Relaxed surfaces of AuZn3Cu10Pd2Sb2 (I4/mmm)

Miller indices refer to the conventional cell with roughly a = 3.9 Å, c = 33.2 Å. A slab's termination, or an adsorbate's site, needn't be the most stable one. Unless it was free, the lattice is the bulk crystal's, which may come from another functional.

A (001) slab (1 Au, 10 Cu, 2 Pd, 2 Sb and 3 Zn atoms), relaxed in RPBE:
18
Lattice="3.9356 0 0 0 3.9356 0 0 0 29.1465" pbc="T T F"
Sb 0 0 7.222
Pd 1.968 1.968 7.466
Cu 1.968 0 9.303
Cu 0 1.968 9.303
Cu 0 0 10.987
Zn 1.968 1.968 10.994
Cu 1.968 0 12.683
Cu 0 1.968 12.683
Zn 0 0 14.573
Au 1.968 1.968 14.573
Cu 1.968 0 16.463
Cu 0 1.968 16.463
Cu 0 0 18.16
Zn 1.968 1.968 18.153
Cu 1.968 0 19.844
Cu 0 1.968 19.844
Pd 1.968 1.968 21.681
Sb 0 0 21.924

A (001) slab with S added as an adsorbate (4 Au, 40 Cu, 8 Pd, 1 S, 8 Sb and 12 Zn atoms), relaxed in RPBE with the first 40 atoms held:
73
Lattice="7.8713 0 0 0 7.8713 0 0 0 29.1465" pbc="T T F"
Sb 0 0 5.972
Sb 3.936 0 5.972
Sb 0 3.936 5.972
Sb 3.936 3.936 5.972
Pd 1.968 1.968 6.216
Pd 5.903 1.968 6.216
Pd 1.968 5.903 6.216
Pd 5.903 5.903 6.216
Cu 1.968 0 8.053
Cu 5.903 0 8.053
Cu 0 1.968 8.053
Cu 3.936 1.968 8.053
Cu 1.968 3.936 8.053
Cu 5.903 3.936 8.053
Cu 0 5.903 8.053
Cu 3.936 5.903 8.053
Cu 0 0 9.737
Cu 3.936 0 9.737
Zn 1.968 1.968 9.744
Zn 5.903 1.968 9.744
Cu 0 3.936 9.737
Cu 3.936 3.936 9.737
Zn 1.968 5.903 9.744
Zn 5.903 5.903 9.744
Cu 1.968 0 11.433
Cu 5.903 0 11.433
Cu 0 1.968 11.433
Cu 3.936 1.968 11.433
Cu 1.968 3.936 11.433
Cu 5.903 3.936 11.433
Cu 0 5.903 11.433
Cu 3.936 5.903 11.433
Zn 0 0 13.323
Zn 3.936 0 13.323
Au 1.968 1.968 13.323
Au 5.903 1.968 13.323
Zn 0 3.936 13.323
Zn 3.936 3.936 13.323
Au 1.968 5.903 13.323
Au 5.903 5.903 13.323
Cu 5.911 0.005 15.222
Cu 3.942 1.965 15.228
Cu 7.865 1.975 15.204
Cu 1.961 3.942 15.204
Cu 5.906 3.923 15.227
Cu 0.013 5.901 15.227
Cu 3.931 5.896 15.222
Cu 1.971 7.865 15.228
Cu 0.013 0.033 16.902
Zn 1.963 1.973 16.889
Zn 5.913 1.952 16.944
Cu 0.016 3.92 16.917
Cu 3.902 3.923 16.902
Zn 1.983 5.894 16.944
Zn 5.904 5.903 16.879
Cu 3.941 7.866 16.92
Cu 5.864 3.954 18.523
Cu 7.853 5.943 18.523
Cu 1.981 0.051 18.623
Cu 0.082 1.97 18.642
Cu 3.884 1.955 18.623
Cu 1.966 3.853 18.642
Cu 3.969 5.889 18.6
Cu 5.918 7.838 18.6
Pd 5.931 2.048 20.355
Pd 1.888 5.876 20.355
Pd 6.015 5.792 20.469
Sb 4.026 7.781 20.626
Sb 7.841 0.026 20.685
Pd 2.101 1.835 20.707
Sb 3.91 3.966 20.685
Sb 0.071 3.864 20.862
S 1.134 2.802 22.754

A (001) slab with S added as an adsorbate (4 Au, 40 Cu, 8 Pd, 1 S, 8 Sb and 12 Zn atoms), relaxed in RPBE with the first 40 atoms held:
73
Lattice="7.8713 0 0 0 7.8713 0 0 0 29.1465" pbc="T T F"
Sb 0 0 5.972
Sb 3.936 0 5.972
Sb 0 3.936 5.972
Sb 3.936 3.936 5.972
Pd 1.968 1.968 6.216
Pd 5.903 1.968 6.216
Pd 1.968 5.903 6.216
Pd 5.903 5.903 6.216
Cu 1.968 0 8.053
Cu 5.903 0 8.053
Cu 0 1.968 8.053
Cu 3.936 1.968 8.053
Cu 1.968 3.936 8.053
Cu 5.903 3.936 8.053
Cu 0 5.903 8.053
Cu 3.936 5.903 8.053
Cu 0 0 9.737
Cu 3.936 0 9.737
Zn 1.968 1.968 9.744
Zn 5.903 1.968 9.744
Cu 0 3.936 9.737
Cu 3.936 3.936 9.737
Zn 1.968 5.903 9.744
Zn 5.903 5.903 9.744
Cu 1.968 0 11.433
Cu 5.903 0 11.433
Cu 0 1.968 11.433
Cu 3.936 1.968 11.433
Cu 1.968 3.936 11.433
Cu 5.903 3.936 11.433
Cu 0 5.903 11.433
Cu 3.936 5.903 11.433
Zn 0 0 13.323
Zn 3.936 0 13.323
Au 1.968 1.968 13.323
Au 5.903 1.968 13.323
Zn 0 3.936 13.323
Zn 3.936 3.936 13.323
Au 1.968 5.903 13.323
Au 5.903 5.903 13.323
Cu 5.903 0.009 15.22
Cu 0.003 1.958 15.214
Cu 3.932 1.958 15.214
Cu 1.968 3.936 15.246
Cu 5.903 3.934 15.199
Cu 0.013 5.908 15.216
Cu 3.923 5.908 15.216
Cu 1.968 7.861 15.189
Cu 0.039 0.001 16.9
Cu 3.897 0.001 16.9
Zn 1.968 1.933 16.907
Zn 5.903 1.989 16.899
Cu 3.953 3.925 16.893
Cu 7.854 3.925 16.893
Zn 1.968 5.926 16.946
Zn 5.903 5.889 16.864
Cu 1.968 3.893 18.533
Cu 5.903 7.859 18.472
Cu 3.946 1.962 18.6
Cu 7.861 1.962 18.6
Cu 5.903 3.933 18.62
Cu 3.988 5.89 18.556
Cu 7.819 5.89 18.556
Cu 1.968 0.058 18.651
Pd 1.968 5.864 20.302
Pd 5.903 1.764 20.43
Pd 5.903 6.074 20.445
Pd 1.968 2.116 20.474
Sb 4.041 3.959 20.647
Sb 7.766 3.959 20.647
Sb 0.18 0.006 20.919
Sb 3.755 0.006 20.919
S 1.968 0.942 22.649

A (001) slab with S added as an adsorbate (4 Au, 40 Cu, 8 Pd, 1 S, 8 Sb and 12 Zn atoms), relaxed in RPBE with the first 40 atoms held:
73
Lattice="7.8713 0 0 0 7.8713 0 0 0 29.1465" pbc="T T F"
Sb 0 0 5.972
Sb 3.936 0 5.972
Sb 0 3.936 5.972
Sb 3.936 3.936 5.972
Pd 1.968 1.968 6.216
Pd 5.903 1.968 6.216
Pd 1.968 5.903 6.216
Pd 5.903 5.903 6.216
Cu 1.968 0 8.053
Cu 5.903 0 8.053
Cu 0 1.968 8.053
Cu 3.936 1.968 8.053
Cu 1.968 3.936 8.053
Cu 5.903 3.936 8.053
Cu 0 5.903 8.053
Cu 3.936 5.903 8.053
Cu 0 0 9.737
Cu 3.936 0 9.737
Zn 1.968 1.968 9.744
Zn 5.903 1.968 9.744
Cu 0 3.936 9.737
Cu 3.936 3.936 9.737
Zn 1.968 5.903 9.744
Zn 5.903 5.903 9.744
Cu 1.968 0 11.433
Cu 5.903 0 11.433
Cu 0 1.968 11.433
Cu 3.936 1.968 11.433
Cu 1.968 3.936 11.433
Cu 5.903 3.936 11.433
Cu 0 5.903 11.433
Cu 3.936 5.903 11.433
Zn 0 0 13.323
Zn 3.936 0 13.323
Au 1.968 1.968 13.323
Au 5.903 1.968 13.323
Zn 0 3.936 13.323
Zn 3.936 3.936 13.323
Au 1.968 5.903 13.323
Au 5.903 5.903 13.323
Cu 0 1.921 15.234
Cu 3.936 1.967 15.19
Cu 1.971 3.94 15.214
Cu 5.901 3.94 15.214
Cu 0 5.908 15.201
Cu 1.959 7.869 15.222
Cu 5.912 7.869 15.222
Cu 3.936 5.929 15.253
Cu 3.936 0.05 16.946
Zn 2.009 1.941 16.897
Zn 5.862 1.941 16.897
Cu 0 3.917 16.854
Cu 3.936 3.918 16.871
Zn 1.944 5.942 16.924
Zn 5.927 5.942 16.924
Cu 0 7.813 16.957
Cu 0 1.958 18.49
Cu 1.992 3.906 18.487
Cu 5.879 3.906 18.487
Cu 3.936 5.912 18.537
Cu 0 5.761 18.596
Cu 2 0.084 18.704
Cu 5.872 0.084 18.704
Cu 3.936 1.97 18.768
Pd 2.008 5.749 20.387
Pd 5.863 5.749 20.387
Pd 1.56 2.443 20.614
Pd 6.311 2.443 20.614
Sb 0 7.823 20.551
Sb 3.936 7.833 20.645
Sb 3.936 3.838 20.698
Sb 0 4.53 21.789
S 0 2.082 22.494

A (001) slab with S added as an adsorbate (4 Au, 40 Cu, 8 Pd, 1 S, 8 Sb and 12 Zn atoms), relaxed in RPBE with the first 40 atoms held:
73
Lattice="7.8713 0 0 0 7.8713 0 0 0 29.1465" pbc="T T F"
Sb 0 0 5.972
Sb 3.936 0 5.972
Sb 0 3.936 5.972
Sb 3.936 3.936 5.972
Pd 1.968 1.968 6.216
Pd 5.903 1.968 6.216
Pd 1.968 5.903 6.216
Pd 5.903 5.903 6.216
Cu 1.968 0 8.053
Cu 5.903 0 8.053
Cu 0 1.968 8.053
Cu 3.936 1.968 8.053
Cu 1.968 3.936 8.053
Cu 5.903 3.936 8.053
Cu 0 5.903 8.053
Cu 3.936 5.903 8.053
Cu 0 0 9.737
Cu 3.936 0 9.737
Zn 1.968 1.968 9.744
Zn 5.903 1.968 9.744
Cu 0 3.936 9.737
Cu 3.936 3.936 9.737
Zn 1.968 5.903 9.744
Zn 5.903 5.903 9.744
Cu 1.968 0 11.433
Cu 5.903 0 11.433
Cu 0 1.968 11.433
Cu 3.936 1.968 11.433
Cu 1.968 3.936 11.433
Cu 5.903 3.936 11.433
Cu 0 5.903 11.433
Cu 3.936 5.903 11.433
Zn 0 0 13.323
Zn 3.936 0 13.323
Au 1.968 1.968 13.323
Au 5.903 1.968 13.323
Zn 0 3.936 13.323
Zn 3.936 3.936 13.323
Au 1.968 5.903 13.323
Au 5.903 5.903 13.323
Cu 1.968 0 15.212
Cu 5.904 0 15.212
Cu 0 1.968 15.212
Cu 3.936 1.974 15.222
Cu 1.974 3.936 15.222
Cu 5.898 3.936 15.222
Cu 0 5.904 15.212
Cu 3.936 5.898 15.222
Cu 0 0 16.888
Cu 3.936 0 16.891
Zn 1.984 1.984 16.907
Zn 5.888 1.984 16.907
Cu 0 3.936 16.891
Cu 3.936 3.936 16.948
Zn 1.984 5.888 16.907
Zn 5.888 5.888 16.907
Cu 1.982 0 18.511
Cu 5.889 0 18.511
Cu 0 1.982 18.511
Cu 0 5.889 18.511
Cu 3.936 1.972 18.659
Cu 1.972 3.936 18.659
Cu 5.899 3.936 18.659
Cu 3.936 5.899 18.659
Pd 1.804 1.804 20.423
Pd 6.068 1.804 20.423
Pd 1.804 6.068 20.423
Pd 6.068 6.068 20.423
Sb 3.936 3.936 20.641
Sb 3.936 0 20.66
Sb 0 3.936 20.66
Sb 0 0 21.429
S 0 0 23.714

A (001) slab (4 Au, 40 Cu, 8 Pd, 8 Sb and 12 Zn atoms), relaxed in RPBE with the first 40 atoms held:
72
Lattice="7.8713 0 0 0 7.8713 0 0 0 29.1465" pbc="T T F"
Sb 0 0 5.972
Sb 3.936 0 5.972
Sb 0 3.936 5.972
Sb 3.936 3.936 5.972
Pd 1.968 1.968 6.216
Pd 5.903 1.968 6.216
Pd 1.968 5.903 6.216
Pd 5.903 5.903 6.216
Cu 1.968 0 8.053
Cu 5.903 0 8.053
Cu 0 1.968 8.053
Cu 3.936 1.968 8.053
Cu 1.968 3.936 8.053
Cu 5.903 3.936 8.053
Cu 0 5.903 8.053
Cu 3.936 5.903 8.053
Cu 0 0 9.737
Cu 3.936 0 9.737
Zn 1.968 1.968 9.744
Zn 5.903 1.968 9.744
Cu 0 3.936 9.737
Cu 3.936 3.936 9.737
Zn 1.968 5.903 9.744
Zn 5.903 5.903 9.744
Cu 1.968 0 11.433
Cu 5.903 0 11.433
Cu 0 1.968 11.433
Cu 3.936 1.968 11.433
Cu 1.968 3.936 11.433
Cu 5.903 3.936 11.433
Cu 0 5.903 11.433
Cu 3.936 5.903 11.433
Zn 0 0 13.323
Zn 3.936 0 13.323
Au 1.968 1.968 13.323
Au 5.903 1.968 13.323
Zn 0 3.936 13.323
Zn 3.936 3.936 13.323
Au 1.968 5.903 13.323
Au 5.903 5.903 13.323
Cu 1.968 0 15.22
Cu 5.903 0 15.22
Cu 0 1.966 15.221
Cu 3.936 1.966 15.22
Cu 1.968 3.935 15.22
Cu 5.903 3.935 15.22
Cu 0 5.902 15.219
Cu 3.936 5.903 15.221
Cu 3.936 -0.001 16.914
Zn 1.968 1.968 16.906
Zn 5.903 1.968 16.906
Cu 0 3.935 16.915
Cu 3.936 3.934 16.914
Zn 1.966 5.902 16.905
Zn 5.905 5.902 16.905
Cu 0 7.868 16.913
Cu 0 1.965 18.592
Cu 3.936 1.967 18.592
Cu 1.968 3.935 18.594
Cu 5.903 3.935 18.594
Cu 0 5.902 18.596
Cu 3.936 5.902 18.591
Cu 1.966 7.869 18.591
Cu 5.905 7.869 18.591
Pd 1.965 1.964 20.441
Pd 5.906 1.964 20.441
Pd 1.973 5.903 20.444
Pd 5.898 5.903 20.444
Sb 3.936 0 20.68
Sb 0 3.935 20.683
Sb 3.936 3.93 20.684
Sb 0 7.867 20.686
